Relaxed structures: Pnma Li3PO4(110) on C2/c LuNbO4(110)

1 cell of Li3PO4(110) on 2 of LuNbO4(110), with [001] along [001]; the film is strained by +3.4% and −1.8% in the plane and −0.3% along its normal. The learned potential PET-MAD placed the film on the substrate, for up to three pairs of terminations. DFT then relaxed up to 6 Å on each side of the interface, with the rest of the substrate held and the rest of the film rigid, and the same atoms of each slab alone.

The interface (42 Li, 16 Lu, 16 Nb, 120 O and 14 P atoms), relaxed in r2SCAN+rVV10:
208
Lattice="5.0189 0 0 0.3461 11.8842 0 0 0 50.4" pbc="T T F"
O 1.522 5.854 6.53
O 4.204 11.796 6.53
O 0.983 2.188 7.147
Lu 0.125 4.217 7.063
O 3.666 8.131 7.147
Lu 2.808 10.159 7.063
O 3.564 2.716 7.465
O 1.228 8.658 7.465
Nb 4.792 0.863 7.795
Nb 2.455 6.805 7.795
O 3.803 5.486 8.149
O 1.466 11.428 8.149
O 1.181 4.271 8.82
O 3.864 10.213 8.82
Nb 2.381 2.808 8.952
Nb 5.064 8.75 8.952
O 3.664 0.989 9.391
O 1.328 6.932 9.391
O 1.192 1.604 9.841
O 3.875 7.546 9.841
O 3.528 3.544 10.219
Lu 4.799 5.479 10.235
O 1.192 9.486 10.219
Lu 2.462 11.421 10.235
Lu 4.652 1.994 11.414
O 0.883 3.907 11.43
Lu 2.316 7.936 11.414
O 3.565 9.849 11.43
O 3.267 5.833 11.848
O 0.93 11.775 11.848
O 3.094 0.505 12.143
O 0.757 6.447 12.143
Nb 2.12 4.52 12.649
Nb 4.802 10.462 12.649
O 3.331 3.146 12.951
O 0.995 9.088 12.951
O 0.736 2.074 13.367
O 3.418 8.016 13.367
Nb 1.947 0.7 13.669
Nb 4.629 6.642 13.669
O 0.973 4.714 14.175
O 3.655 10.656 14.175
O 3.482 5.328 14.47
O 1.146 11.27 14.47
O 3.158 1.321 14.931
Lu 4.456 3.226 14.884
O 0.822 7.264 14.931
Lu 2.12 9.168 14.884
O 0.562 1.666 16.028
O 3.245 7.608 16.028
Lu 1.947 5.703 16.076
Lu 4.629 11.645 16.076
O 2.921 3.601 16.49
O 0.584 9.543 16.49
O 0.411 4.215 16.785
O 3.094 10.157 16.785
Nb 1.774 2.287 17.291
Nb 4.456 8.23 17.291
O 2.985 0.913 17.593
O 0.649 6.855 17.593
O 3.072 5.784 18.009
O 0.736 11.726 18.009
Nb 4.283 4.409 18.311
Nb 1.947 10.351 18.311
O 0.627 2.482 18.817
O 3.309 8.424 18.817
O 3.137 3.091 19.119
O 0.803 9.029 19.1
Lu 4.096 1.005 19.51
Lu 1.768 6.931 19.537
O 0.492 5.023 19.556
O 3.127 10.984 19.596
O 0.521 11.259 20.62
Lu 1.605 3.482 20.736
O 2.901 5.375 20.677
Lu 4.291 9.355 20.711
O 5.231 7.319 21.097
O 2.593 1.372 21.154
O 0.093 1.937 21.401
O 2.733 7.953 21.458
Nb 1.39 0.042 21.822
Nb 4.09 6.042 21.946
O 0.278 4.646 22.218
O 3 10.57 22.189
O 2.699 3.521 22.704
O 0.343 9.42 22.777
Nb 3.968 2.182 22.96
Nb 1.681 8.078 23.085
O 0.35 0.142 23.375
O 2.887 6.252 23.407
O 0.442 6.851 23.806
O 2.977 0.828 23.917
Lu 4.054 10.624 23.953
O 0.181 2.786 24.145
Lu 1.344 4.738 24.167
O 2.727 8.904 24.386
Li 1.233 1.317 24.558
Li 3.896 6.912 25.2
O 2.712 3.375 25.47
O 4.754 4.969 25.633
Li 3.167 1.534 25.916
O 2.409 5.7 26.071
O 1.454 0.688 26.21
P 3.408 4.527 26.229
O 4.277 1.054 27.426
Li 1.312 6.851 27.351
O 4.33 7.369 27.437
O 4.195 9.876 27.459
P 0.801 0.935 27.569
Li 0.745 3.977 27.559
Li 1.11 9.973 27.571
O 3.711 4.127 27.672
O 2.158 8.494 28.149
O 1.347 2.239 28.204
P 3.716 8.581 28.163
Li 3.666 11.493 28.34
Li 3.329 2.463 28.421
O 1.531 11.6 28.435
Li 4.146 5.77 28.551
O 1.064 5.47 28.698
O 4.172 8.601 29.656
Li 1.161 8.485 29.956
Li 1.466 2.521 30.137
P 1.592 5.501 30.142
O 3.136 5.537 30.161
O 3.468 2.39 30.31
Li 1.747 11.531 30.268
O 3.764 11.762 30.291
O 1.055 6.767 30.84
O 1.072 4.239 30.871
O 0.5 1.111 31.028
P 3.973 1.117 31.022
Li 4.075 4.075 31.004
Li 4.086 6.954 30.954
Li 3.666 9.996 31.041
O 1.669 9.906 31.27
O 3.45 1.127 32.475
Li 1.454 1.04 32.705
Li 1.043 6.961 32.739
P 1.146 9.919 32.723
O 4.618 9.925 32.716
Li 1.031 4.083 32.791
O 4.033 4.293 32.908
O 4.056 6.818 32.907
O 1.633 8.643 33.445
O 1.691 11.169 33.441
Li 4.013 2.539 33.648
O 1.977 5.559 33.638
P 3.524 5.557 33.627
Li 3.621 8.528 33.614
Li 3.738 11.401 33.578
O 0.986 2.458 33.885
O 4.045 5.565 35.08
P 1.506 2.466 35.339
O 3.053 2.464 35.329
Li 1.016 5.485 35.32
Li 1.756 11.378 35.35
Li 1.638 8.504 35.391
O 3.686 8.74 35.523
O 3.744 11.267 35.524
O 0.975 1.205 36.059
O 0.997 3.729 36.058
Li 3.987 1.062 36.226
Li 3.998 3.941 36.176
O 0.759 9.983 36.25
P 4.231 9.989 36.244
Li 3.579 6.983 36.264
O 1.581 6.894 36.492
O 3.708 9.999 37.697
P 1.058 6.906 37.945
O 4.53 6.912 37.938
Li 1.712 9.911 37.927
Li 0.943 1.07 38.013
Li 0.956 3.948 37.961
O 3.945 1.281 38.13
O 3.968 3.806 38.129
O 1.555 5.636 38.665
O 1.606 8.156 38.666
P 3.441 2.551 38.846
Li 3.544 5.515 38.848
Li 3.617 8.341 38.788
O 1.896 2.53 38.872
Li 4.245 11.412 38.853
O 1.262 11.371 39.142
O 3.999 2.55 40.283
Li 0.96 2.516 40.566
Li 1.589 5.452 40.623
Li 1.686 8.315 40.601
P 1.729 11.303 40.611
O 3.633 5.709 40.72
O 3.665 8.212 40.721
O 3.287 11.339 40.659
Li 3.945 0.976 41.2
Li 4.319 9.826 41.27
O 1.185 10.039 41.268
O 0.837 0.649 41.391
P 4.158 6.942 41.482
O 0.691 6.953 41.484
Li 3.56 3.946 41.556
O 1.608 3.864 41.666
O 3.617 6.97 42.912
O 4.59 3.906 43.121
Li 1.702 6.717 43.074
Li 1.131 1.037 43.185
P 1.109 3.844 43.164
O 1.603 2.552 43.807
O 1.689 5.077 43.881
Li 3.57 5.231 43.887

The strained slab of Pnma Li3PO4(110) alone (42 Li, 56 O and 14 P atoms), relaxed in r2SCAN+rVV10:
112
Lattice="5.0189 0 0 0.3461 11.8842 0 0 0 32" pbc="T T F"
Li 1.229 3.05 6.617
O 3.099 3.166 6.779
O 0.175 4.572 7.17
O 2.937 5.661 7.266
Li 3.156 1.411 7.381
Li 4.555 6.593 7.391
O 1.24 1.209 7.452
P 3.694 4.353 7.533
P 0.762 1.098 8.906
O 4.23 1.07 8.932
Li 2.211 6.591 8.851
Li 0.783 4.03 9.048
O 3.731 4.101 9.068
O 4.11 7.296 9.098
O 4.239 9.823 9.145
Li 1.082 10.001 9.079
O 1.667 11.706 9.592
O 1.294 2.324 9.694
O 2.106 8.581 9.774
P 3.66 8.584 9.829
Li 3.67 11.52 9.791
Li 3.307 2.498 9.879
O 1.174 5.512 10.125
Li 4.255 5.644 10.076
O 4.126 8.54 11.305
Li 1.127 8.468 11.487
Li 1.458 2.512 11.601
P 1.631 5.495 11.599
O 3.175 5.506 11.641
Li 1.728 11.531 11.606
O 3.762 11.754 11.742
O 3.46 2.381 11.778
O 1.066 4.236 12.293
O 1.085 6.745 12.309
Li 4.083 6.943 12.416
O 0.498 1.101 12.491
P 3.97 1.107 12.485
Li 4.072 4.065 12.467
Li 3.663 9.986 12.504
O 1.666 9.896 12.733
O 3.447 1.117 13.938
Li 1.451 1.029 14.167
Li 1.04 6.95 14.201
P 1.143 9.909 14.185
O 4.615 9.915 14.179
Li 1.028 4.072 14.254
O 4.03 4.283 14.371
O 4.053 6.808 14.37
O 1.63 8.632 14.908
O 1.688 11.159 14.904
Li 3.735 11.391 15.041
Li 4.01 2.528 15.111
O 1.974 5.549 15.101
P 3.521 5.547 15.09
Li 3.619 8.518 15.077
O 0.983 2.447 15.348
O 4.042 5.555 16.543
P 1.504 2.456 16.801
O 3.05 2.453 16.791
Li 1.013 5.474 16.783
Li 1.753 11.368 16.812
Li 1.635 8.494 16.853
O 3.683 8.729 16.986
O 3.741 11.256 16.987
O 0.972 1.194 17.522
O 0.994 3.719 17.521
Li 3.995 3.93 17.638
Li 3.984 1.052 17.689
Li 3.576 6.973 17.726
O 0.756 9.973 17.713
P 4.228 9.978 17.707
O 1.578 6.883 17.955
O 3.706 9.989 19.16
Li 0.953 3.938 19.423
P 1.055 6.896 19.407
O 4.527 6.902 19.401
Li 1.709 9.901 19.389
Li 0.94 1.06 19.476
O 3.942 1.27 19.593
O 3.965 3.795 19.592
O 1.552 5.626 20.128
O 1.603 8.146 20.129
O 1.893 2.52 20.334
P 3.438 2.541 20.308
Li 3.542 5.504 20.311
Li 3.614 8.331 20.251
Li 4.242 11.402 20.316
O 1.259 11.361 20.605
O 3.996 2.539 21.746
Li 0.957 2.506 22.029
Li 1.586 5.441 22.086
Li 1.683 8.305 22.063
P 1.726 11.292 22.074
O 3.284 11.328 22.122
O 3.63 5.699 22.183
O 3.662 8.202 22.183
Li 3.942 0.965 22.662
Li 4.316 9.816 22.733
O 1.183 10.029 22.731
O 0.834 0.639 22.853
O 0.688 6.942 22.947
P 4.155 6.931 22.945
Li 3.557 3.936 23.019
O 1.605 3.854 23.129
O 3.614 6.96 24.375
Li 1.7 6.706 24.537
Li 1.128 1.027 24.648
P 1.107 3.833 24.627
O 4.587 3.895 24.584
O 1.6 2.542 25.27
O 1.687 5.066 25.344
Li 3.567 5.221 25.35

The interface (42 Li, 16 Lu, 16 Nb, 120 O and 14 P atoms), relaxed in r2SCAN+rVV10:
208
Lattice="5.0189 0 0 0.3461 11.8842 0 0 0 51.2" pbc="T T F"
O 1.522 5.854 6.611
O 4.204 11.796 6.611
Lu 0.125 4.217 7.144
Lu 2.808 10.159 7.144
O 0.983 2.188 7.228
O 3.666 8.131 7.228
O 3.564 2.716 7.546
O 1.228 8.658 7.546
Nb 4.792 0.863 7.876
Nb 2.455 6.805 7.876
O 3.803 5.486 8.23
O 1.466 11.428 8.23
O 1.181 4.271 8.901
O 3.864 10.213 8.901
Nb 2.381 2.808 9.033
Nb 5.064 8.75 9.033
O 3.664 0.989 9.472
O 1.328 6.932 9.472
O 1.192 1.604 9.921
O 3.875 7.546 9.921
O 3.528 3.544 10.299
Lu 4.799 5.479 10.316
O 1.192 9.486 10.299
Lu 2.462 11.421 10.316
Lu 4.652 1.994 11.494
O 0.883 3.907 11.511
Lu 2.316 7.936 11.494
O 3.565 9.849 11.511
O 3.267 5.833 11.928
O 0.93 11.775 11.928
O 3.094 0.505 12.224
O 0.757 6.447 12.224
Nb 2.12 4.52 12.73
Nb 4.802 10.462 12.73
O 3.331 3.146 13.032
O 0.995 9.088 13.032
O 0.736 2.074 13.448
O 3.418 8.016 13.448
Nb 1.947 0.7 13.75
Nb 4.629 6.642 13.75
O 0.973 4.714 14.256
O 3.655 10.656 14.256
O 3.482 5.328 14.551
O 1.146 11.27 14.551
O 3.158 1.321 15.012
Lu 4.456 3.226 14.965
O 0.822 7.264 15.012
Lu 2.12 9.168 14.965
O 0.562 1.666 16.109
O 3.245 7.608 16.109
Lu 1.947 5.703 16.156
Lu 4.629 11.645 16.156
O 2.921 3.601 16.57
O 0.584 9.543 16.57
O 0.411 4.215 16.866
O 3.094 10.157 16.866
Nb 1.774 2.287 17.371
Nb 4.456 8.23 17.371
O 2.985 0.913 17.674
O 0.649 6.855 17.674
O 3.072 5.784 18.09
O 0.736 11.726 18.09
Nb 4.283 4.409 18.392
Nb 1.947 10.351 18.392
O 0.627 2.482 18.898
O 3.309 8.424 18.898
O 3.143 3.078 19.195
O 0.791 9.047 19.178
Lu 4.097 0.994 19.618
Lu 1.772 6.943 19.583
O 0.471 5.026 19.657
O 3.157 10.981 19.652
O 2.883 5.327 20.691
Lu 1.611 3.436 20.819
Lu 4.275 9.417 20.795
O 0.537 11.305 20.794
O 5.224 7.336 21.132
O 2.569 1.372 21.235
O 2.688 8.024 21.429
O 0.077 1.952 21.591
Nb 4.11 6.007 21.91
Nb 1.392 0.094 22.037
O 0.219 4.551 22.253
O 2.923 10.566 22.313
O 2.673 3.461 22.929
O 0.277 9.405 22.86
Nb 1.621 8.06 23.032
Nb 4.004 2.151 23.184
O 2.776 6.268 23.207
O 0.293 0.22 23.599
O 0.365 6.753 23.751
O 2.853 0.824 23.977
Lu 1.322 4.78 24.111
Lu 4.089 10.655 24.138
O 2.634 8.754 24.43
O 0.125 2.824 24.463
Li 3.89 7.106 24.914
Li 1.333 1.276 25.114
O 2.95 5.438 25.472
O 4.702 10.675 26.236
O 0.679 4.957 26.3
Li 1.812 8.277 26.334
O 4.855 8.198 26.46
P 2.145 5.266 26.769
P 4.329 9.47 27.174
O 2.826 9.429 27.345
Li 4.558 3.781 27.359
Li 5.094 6.614 27.439
Li 4.944 0.121 27.49
O 1.63 0.909 27.531
O 2.704 4.095 27.529
O 2.074 6.617 27.487
O 5.022 9.652 28.552
O 3.812 0.738 28.887
P 2.253 0.817 28.933
Li 1.96 9.69 28.942
O 4.541 6.406 29.229
Li 2.57 3.725 29.295
O 4.608 3.882 29.316
Li 2.571 6.671 29.266
O 2.039 11.455 29.685
O 1.88 2.052 29.796
Li 4.904 2.121 29.91
Li 4.519 8.236 29.926
Li 5.04 11.206 29.902
P 5.061 5.175 30.01
O 1.584 5.21 30.069
O 2.512 8.325 30.233
O 4.463 5.21 31.428
Li 1.852 2.27 31.739
Li 2.473 5.29 31.669
O 0.436 8.311 31.677
P 1.983 8.309 31.687
Li 2.08 11.281 31.698
O 4.822 2.035 31.872
O 5.111 11.392 31.873
O 2.493 7.046 32.406
O 2.514 9.57 32.408
Li 4.51 6.834 32.524
O 2.731 0.791 32.598
P 4.277 0.786 32.593
Li 4.93 3.791 32.612
Li 4.521 9.712 32.575
O 1.909 3.881 32.84
O 4.8 0.776 34.045
Li 1.777 0.864 34.275
P 2.431 3.868 34.293
O 3.978 3.862 34.287
Li 2.534 6.827 34.309
Li 2.546 9.704 34.361
O 4.54 6.969 34.477
O 4.563 9.494 34.479
O 1.887 2.618 35.012
O 1.944 5.145 35.016
Li 4.858 2.386 35.148
Li 4.975 5.259 35.184
O 1.6 8.228 35.208
P 5.072 8.23 35.198
Li 4.583 11.248 35.218
O 2.591 11.33 35.456
O 4.551 8.222 36.651
Li 1.822 2.409 36.92
Li 2.561 8.303 36.891
O 0.524 11.324 36.899
P 2.071 11.321 36.909
Li 1.94 5.283 36.961
O 4.853 2.521 37.095
O 4.91 5.047 37.093
O 2.256 0.698 37.63
O 2.581 10.058 37.628
Li 4.598 9.846 37.746
Li 4.263 0.841 37.797
O 2.818 3.804 37.82
P 4.365 3.799 37.815
Li 5.018 6.804 37.834
O 1.996 6.894 38.062
O 4.888 3.79 39.272
Li 1.87 3.86 39.501
P 2.521 6.88 39.51
O 4.066 6.885 39.5
Li 2.619 9.827 39.52
Li 2.277 0.826 39.563
O 4.33 0.618 39.685
O 4.619 9.99 39.691
O 1.976 5.636 40.24
O 2.021 8.149 40.237
Li 4.96 5.421 40.345
Li 4.342 2.369 40.439
P 5.154 11.236 40.434
Li 5.007 8.294 40.455
O 1.69 11.212 40.461
O 2.29 2.411 40.683
O 4.616 11.257 41.87
Li 2.731 11.462 42.002
Li 1.903 5.381 42.13
Li 1.88 8.098 42.111
O 0.265 2.441 42.203
P 1.826 2.441 42.17
O 4.879 5.524 42.256
O 5.01 8.02 42.337
Li 4.278 0.961 42.84
O 2.38 3.713 42.824
O 2.361 1.199 42.896
Li 4.265 3.895 42.869
O 2.889 6.841 43.107
P 4.46 6.79 43.067
O 5.01 6.661 44.484
Li 1.799 6.619 44.585

The strained slab of Pnma Li3PO4(110) alone (42 Li, 56 O and 14 P atoms), relaxed in r2SCAN+rVV10:
112
Lattice="5.0189 0 0 0.3461 11.8842 0 0 0 33.6" pbc="T T F"
Li 4.388 5.482 6.924
O 2.573 5.446 7.044
O 0.447 5.278 8.427
P 2.02 5.319 8.46
Li 1.945 8.227 8.654
O 5.087 8.389 8.715
O 5.124 10.903 8.651
Li 2.028 11.155 8.686
O 2.554 4.076 9.181
O 2.46 6.573 9.28
O 2.999 9.677 9.336
Li 4.429 4.035 9.43
Li 4.512 6.738 9.404
P 4.563 9.669 9.374
Li 4.839 0.644 9.518
O 1.724 0.846 9.685
O 5.023 9.694 10.863
P 2.298 0.866 11.108
O 3.854 0.873 11.075
Li 2.426 3.786 11.069
Li 2.058 9.744 11.094
Li 2.492 6.667 11.208
O 4.469 3.971 11.309
O 4.508 6.482 11.305
O 1.828 2.133 11.854
O 2.143 11.496 11.864
Li 4.862 2.254 12.019
P 5.006 5.224 12.041
Li 4.505 8.258 12.042
Li 5.091 11.273 11.986
O 1.533 5.204 12.053
O 2.502 8.315 12.284
O 4.46 5.213 13.484
Li 2.47 5.294 13.725
O 0.434 8.315 13.733
P 1.98 8.312 13.743
Li 1.849 2.274 13.795
Li 2.077 11.284 13.754
O 4.819 2.038 13.928
O 5.108 11.396 13.929
O 2.49 7.049 14.462
O 2.511 9.573 14.463
P 4.274 0.789 14.649
Li 4.507 6.837 14.58
Li 4.518 9.716 14.631
O 2.728 0.795 14.654
Li 4.927 3.795 14.668
O 1.906 3.885 14.896
O 4.797 0.779 16.102
Li 1.774 0.867 16.331
P 2.429 3.872 16.349
O 3.975 3.866 16.343
Li 2.531 6.83 16.365
Li 2.543 9.708 16.417
O 4.538 6.972 16.533
O 4.56 9.498 16.535
O 1.884 2.621 17.067
O 1.941 5.148 17.072
Li 4.856 2.39 17.204
Li 4.972 5.263 17.24
O 1.597 8.232 17.264
P 5.069 8.234 17.254
Li 4.58 11.252 17.274
O 2.588 11.333 17.512
O 4.548 8.226 18.706
Li 2.558 8.306 18.947
Li 1.819 2.413 18.976
Li 1.937 5.287 19.017
O 0.521 11.327 18.955
P 2.068 11.325 18.965
O 4.907 5.051 19.149
O 4.85 2.524 19.151
O 2.253 0.702 19.686
O 2.578 10.062 19.684
Li 4.595 9.85 19.802
Li 4.26 0.844 19.853
O 2.815 3.808 19.876
P 4.362 3.802 19.87
Li 5.015 6.808 19.89
O 1.993 6.897 20.118
O 4.885 3.794 21.328
Li 2.274 0.83 21.619
Li 1.868 3.864 21.557
P 2.518 6.884 21.566
O 4.063 6.889 21.556
Li 2.616 9.83 21.576
O 4.327 0.621 21.741
O 4.616 9.994 21.747
O 1.973 5.64 22.296
O 2.018 8.153 22.293
Li 4.957 5.425 22.401
Li 4.339 2.373 22.495
Li 5.004 8.298 22.511
O 1.687 11.216 22.516
P 5.151 11.239 22.49
O 2.287 2.414 22.739
O 4.613 11.261 23.925
Li 2.728 11.466 24.058
P 1.823 2.445 24.226
Li 1.9 5.385 24.186
Li 1.877 8.102 24.167
O 0.262 2.444 24.259
O 4.876 5.527 24.312
O 5.007 8.024 24.393
Li 4.275 0.964 24.895
O 2.377 3.717 24.88
Li 4.262 3.898 24.925
O 2.358 1.203 24.952
P 4.457 6.793 25.123
O 2.886 6.845 25.163
O 5.007 6.665 26.54
Li 1.796 6.623 26.641

The interface (42 Li, 16 Lu, 16 Nb, 120 O and 14 P atoms), relaxed in r2SCAN+rVV10:
208
Lattice="5.0189 0 0 0.3461 11.8842 0 0 0 51.2" pbc="T T F"
O 1.522 5.854 6.537
O 4.204 11.796 6.537
Lu 0.125 4.217 7.07
Lu 2.808 10.159 7.07
O 0.983 2.188 7.155
O 3.666 8.131 7.155
O 3.564 2.716 7.473
O 1.228 8.658 7.473
Nb 4.792 0.863 7.803
Nb 2.455 6.805 7.803
O 3.803 5.486 8.156
O 1.466 11.428 8.156
O 1.181 4.271 8.828
O 3.864 10.213 8.828
Nb 2.381 2.808 8.959
Nb 5.064 8.75 8.959
O 3.664 0.989 9.398
O 1.328 6.932 9.398
O 1.192 1.604 9.848
O 3.875 7.546 9.848
O 3.528 3.544 10.226
Lu 4.799 5.479 10.242
O 1.192 9.486 10.226
Lu 2.462 11.421 10.242
Lu 4.652 1.994 11.421
O 0.883 3.907 11.437
Lu 2.316 7.936 11.421
O 3.565 9.849 11.437
O 3.267 5.833 11.855
O 0.93 11.775 11.855
O 3.094 0.505 12.15
O 0.757 6.447 12.15
Nb 2.12 4.52 12.656
Nb 4.802 10.462 12.656
O 3.331 3.146 12.958
O 0.995 9.088 12.958
O 0.736 2.074 13.374
O 3.418 8.016 13.374
Nb 1.947 0.7 13.677
Nb 4.629 6.642 13.677
O 0.973 4.714 14.182
O 3.655 10.656 14.182
O 3.482 5.328 14.478
O 1.146 11.27 14.478
O 3.158 1.321 14.939
Lu 4.456 3.226 14.892
O 0.822 7.264 14.939
Lu 2.12 9.168 14.892
O 0.562 1.666 16.036
O 3.245 7.608 16.036
Lu 1.947 5.703 16.083
Lu 4.629 11.645 16.083
O 2.921 3.601 16.497
O 0.584 9.543 16.497
O 0.411 4.215 16.792
O 3.094 10.157 16.792
Nb 1.774 2.287 17.298
Nb 4.456 8.23 17.298
O 2.985 0.913 17.6
O 0.649 6.855 17.6
O 3.072 5.784 18.016
O 0.736 11.726 18.016
Nb 4.283 4.409 18.318
Nb 1.947 10.351 18.318
O 0.627 2.482 18.824
O 3.309 8.424 18.824
O 3.144 3.087 19.126
O 0.801 9.037 19.114
Lu 4.101 0.989 19.542
O 0.49 5.034 19.548
Lu 1.766 6.937 19.522
O 3.182 10.975 19.546
Lu 1.601 3.453 20.722
O 2.866 5.366 20.68
Lu 4.282 9.412 20.709
O 0.552 11.304 20.713
O 2.572 1.384 21.142
O 0.223 7.341 21.093
O 0.08 1.97 21.519
O 2.731 7.963 21.459
Nb 4.073 6.067 21.913
Nb 1.365 0.14 21.985
O 0.216 4.621 22.127
O 2.925 10.577 22.16
O 2.601 3.448 22.77
O 5.266 9.389 22.78
Nb 1.601 8.059 23.025
Nb 3.922 2.099 23.071
O 2.834 6.244 23.354
O 0.176 0.233 23.458
O 0.359 6.759 23.717
O 2.766 0.764 23.782
Lu 1.348 4.731 23.946
Lu 3.987 10.635 23.942
O 2.523 8.999 24.338
O 4.855 3.046 24.363
Li 4.134 7.09 25.271
Li 4.154 3.92 25.826
O 2.378 4.331 25.885
O 2.32 6.8 25.993
Li 2.346 8.621 26.282
O 0.226 5.418 26.374
O 4.347 8.901 26.475
P 1.765 5.55 26.64
P 4.837 8.788 27.941
O 1.365 8.759 27.978
O 2.118 5.547 28.124
Li 4.216 5.727 28.068
Li 5.018 11.65 28.24
O 1.527 2.433 28.328
O 1.867 11.806 28.306
Li 4.689 2.622 28.434
O 4.267 7.523 28.635
O 4.335 10.009 28.756
Li 2.252 7.315 28.907
Li 2.355 10.112 28.93
P 2.074 1.172 28.997
O 3.64 1.173 28.959
Li 1.593 4.114 29.142
O 4.603 4.29 29.264
O 1.625 1.159 30.487
Li 4.246 7.243 30.639
Li 4.607 1.222 30.709
P 4.115 4.266 30.732
Li 4.324 10.08 30.739
O 2.574 4.233 30.768
O 2.246 7.347 30.868
O 2.3 9.852 30.876
O 4.67 3.004 31.418
O 4.655 5.529 31.435
Li 1.637 2.773 31.543
Li 1.648 5.652 31.594
P 1.75 8.61 31.611
O 5.222 8.615 31.617
Li 2.403 11.615 31.631
O 4.4 11.705 31.859
O 2.273 8.599 33.064
Li 4.68 2.766 33.328
Li 4.269 8.687 33.294
O 1.451 11.686 33.306
P 4.923 11.692 33.312
Li 4.692 5.644 33.38
O 1.667 2.908 33.496
O 1.69 5.433 33.498
O 4.09 1.084 34.034
O 4.378 10.441 34.03
Li 2.102 1.199 34.203
P 2.199 4.17 34.217
O 3.746 4.167 34.227
Li 1.71 7.188 34.237
Li 2.331 10.21 34.167
O 4.737 7.269 34.474
O 1.678 4.162 35.669
Li 4.707 4.242 35.91
O 2.67 7.263 35.918
P 4.217 7.261 35.928
Li 4.314 10.233 35.939
Li 4.085 1.223 35.98
O 2.037 0.987 36.112
O 2.325 10.344 36.114
O 4.726 5.998 36.647
O 4.748 8.522 36.648
Li 1.725 5.786 36.765
Li 1.736 8.665 36.816
P 1.838 11.622 36.833
O 5.31 11.628 36.839
Li 2.144 2.744 36.853
O 4.142 2.833 37.081
O 2.361 11.612 38.286
O 1.193 2.815 38.528
P 4.665 2.821 38.534
Li 4.767 5.779 38.55
Li 4.357 11.7 38.516
Li 4.78 8.657 38.602
O 1.755 5.921 38.718
O 1.778 8.446 38.719
O 4.113 1.576 39.252
O 4.172 4.092 39.261
Li 2.099 1.353 39.357
Li 2.184 4.21 39.427
P 2.286 7.178 39.437
Li 1.802 10.216 39.436
O 3.831 7.177 39.463
O 4.784 10.263 39.659
O 1.75 7.165 40.89
P 4.329 10.285 41.147
Li 4.051 1.353 41.155
Li 4.155 4.258 41.198
Li 4.735 7.271 41.191
O 2.764 10.294 41.183
O 2.062 1.497 41.287
O 2.1 4.014 41.336
Li 1.712 8.835 41.735
O 4.89 11.552 41.802
O 4.859 9.038 41.853
Li 1.748 11.737 41.874
P 1.568 2.748 42.047
O 5.038 2.757 42.051
Li 2.153 5.762 42.096
O 4.192 5.835 42.331
O 2.103 2.708 43.487
Li 4.037 2.873 43.631
P 4.613 5.831 43.831
O 1.17 5.859 43.885
Li 2.171 4.311 44.427
O 4.099 4.528 44.477
O 4.039 7.046 44.545
Li 2.251 7.127 44.675

The strained slab of Pnma Li3PO4(110) alone (42 Li, 56 O and 14 P atoms), relaxed in r2SCAN+rVV10:
112
Lattice="5.0189 0 0 0.3461 11.8842 0 0 0 33.6" pbc="T T F"
Li 4.171 4.303 7.146
O 2.379 4.394 7.306
O 2.313 6.909 7.376
Li 4.245 7.125 7.416
O 0.222 5.576 7.966
P 1.799 5.605 8.022
Li 2.368 8.562 8.22
O 4.298 8.723 8.379
O 2.215 5.603 9.524
Li 4.253 5.673 9.75
O 1.372 8.676 9.806
P 4.84 8.684 9.816
O 1.539 2.4 10.021
Li 5.006 11.584 9.984
Li 4.693 2.611 10.126
O 1.864 11.769 10.056
O 4.312 7.419 10.531
O 4.35 9.937 10.579
O 3.643 1.143 10.68
P 2.077 1.15 10.72
Li 1.677 4.171 10.676
Li 2.256 7.18 10.662
Li 2.357 10.081 10.705
O 4.655 4.284 10.978
O 1.626 1.159 12.21
Li 4.603 1.212 12.423
O 2.578 4.252 12.411
P 4.124 4.257 12.433
Li 4.23 7.212 12.442
Li 4.312 10.066 12.511
O 2.238 7.331 12.611
O 2.295 9.846 12.618
O 4.638 2.987 13.138
O 4.656 5.503 13.172
Li 1.631 2.765 13.271
Li 1.643 5.643 13.321
P 1.745 8.601 13.339
O 5.217 8.607 13.345
Li 2.397 11.607 13.358
O 4.395 11.696 13.587
O 2.267 8.591 14.792
Li 4.264 8.679 15.021
O 1.446 11.678 15.033
P 4.918 11.684 15.04
Li 4.674 2.757 15.055
Li 4.686 5.635 15.108
O 1.662 2.9 15.224
O 1.684 5.425 15.225
O 4.085 1.076 15.762
O 4.373 10.433 15.758
Li 2.096 1.19 15.931
P 2.194 4.161 15.944
Li 2.326 10.201 15.895
O 3.74 4.159 15.955
Li 1.705 7.179 15.965
O 4.731 7.261 16.202
O 1.672 4.153 17.397
Li 4.701 4.234 17.637
O 2.664 7.255 17.645
Li 4.08 1.214 17.708
P 4.211 7.252 17.655
Li 4.308 10.224 17.667
O 2.031 0.978 17.84
O 2.32 10.336 17.841
O 4.721 5.989 18.375
O 4.742 8.514 18.376
Li 1.719 5.777 18.493
Li 1.73 8.656 18.543
Li 2.139 2.735 18.58
P 1.833 11.614 18.561
O 5.305 11.619 18.567
O 4.136 2.825 18.809
O 2.355 11.603 20.014
Li 4.351 11.691 20.244
O 1.187 2.806 20.255
P 4.659 2.812 20.262
Li 4.762 5.77 20.277
Li 4.774 8.648 20.33
O 1.75 5.912 20.446
O 1.772 8.438 20.447
O 4.107 1.567 20.98
O 4.167 4.083 20.989
Li 2.093 1.345 21.084
Li 2.179 4.201 21.154
P 2.281 7.17 21.165
O 3.825 7.168 21.19
Li 1.796 10.208 21.163
O 4.778 10.254 21.387
O 1.745 7.156 22.618
Li 4.045 1.345 22.883
Li 4.15 4.25 22.926
Li 4.73 7.262 22.919
O 2.758 10.286 22.91
P 4.323 10.276 22.874
O 2.057 1.488 23.015
O 2.094 4.005 23.064
Li 1.707 8.827 23.462
O 4.884 11.543 23.53
O 4.854 9.029 23.581
Li 1.743 11.728 23.602
P 1.562 2.74 23.775
O 5.032 2.748 23.779
Li 2.148 5.753 23.823
O 4.186 5.826 24.059
O 2.097 2.699 25.214
Li 4.031 2.864 25.359
O 1.165 5.85 25.612
P 4.608 5.822 25.558
Li 2.165 4.303 26.154
O 4.093 4.519 26.204
O 4.034 7.037 26.273
Li 2.246 7.118 26.403
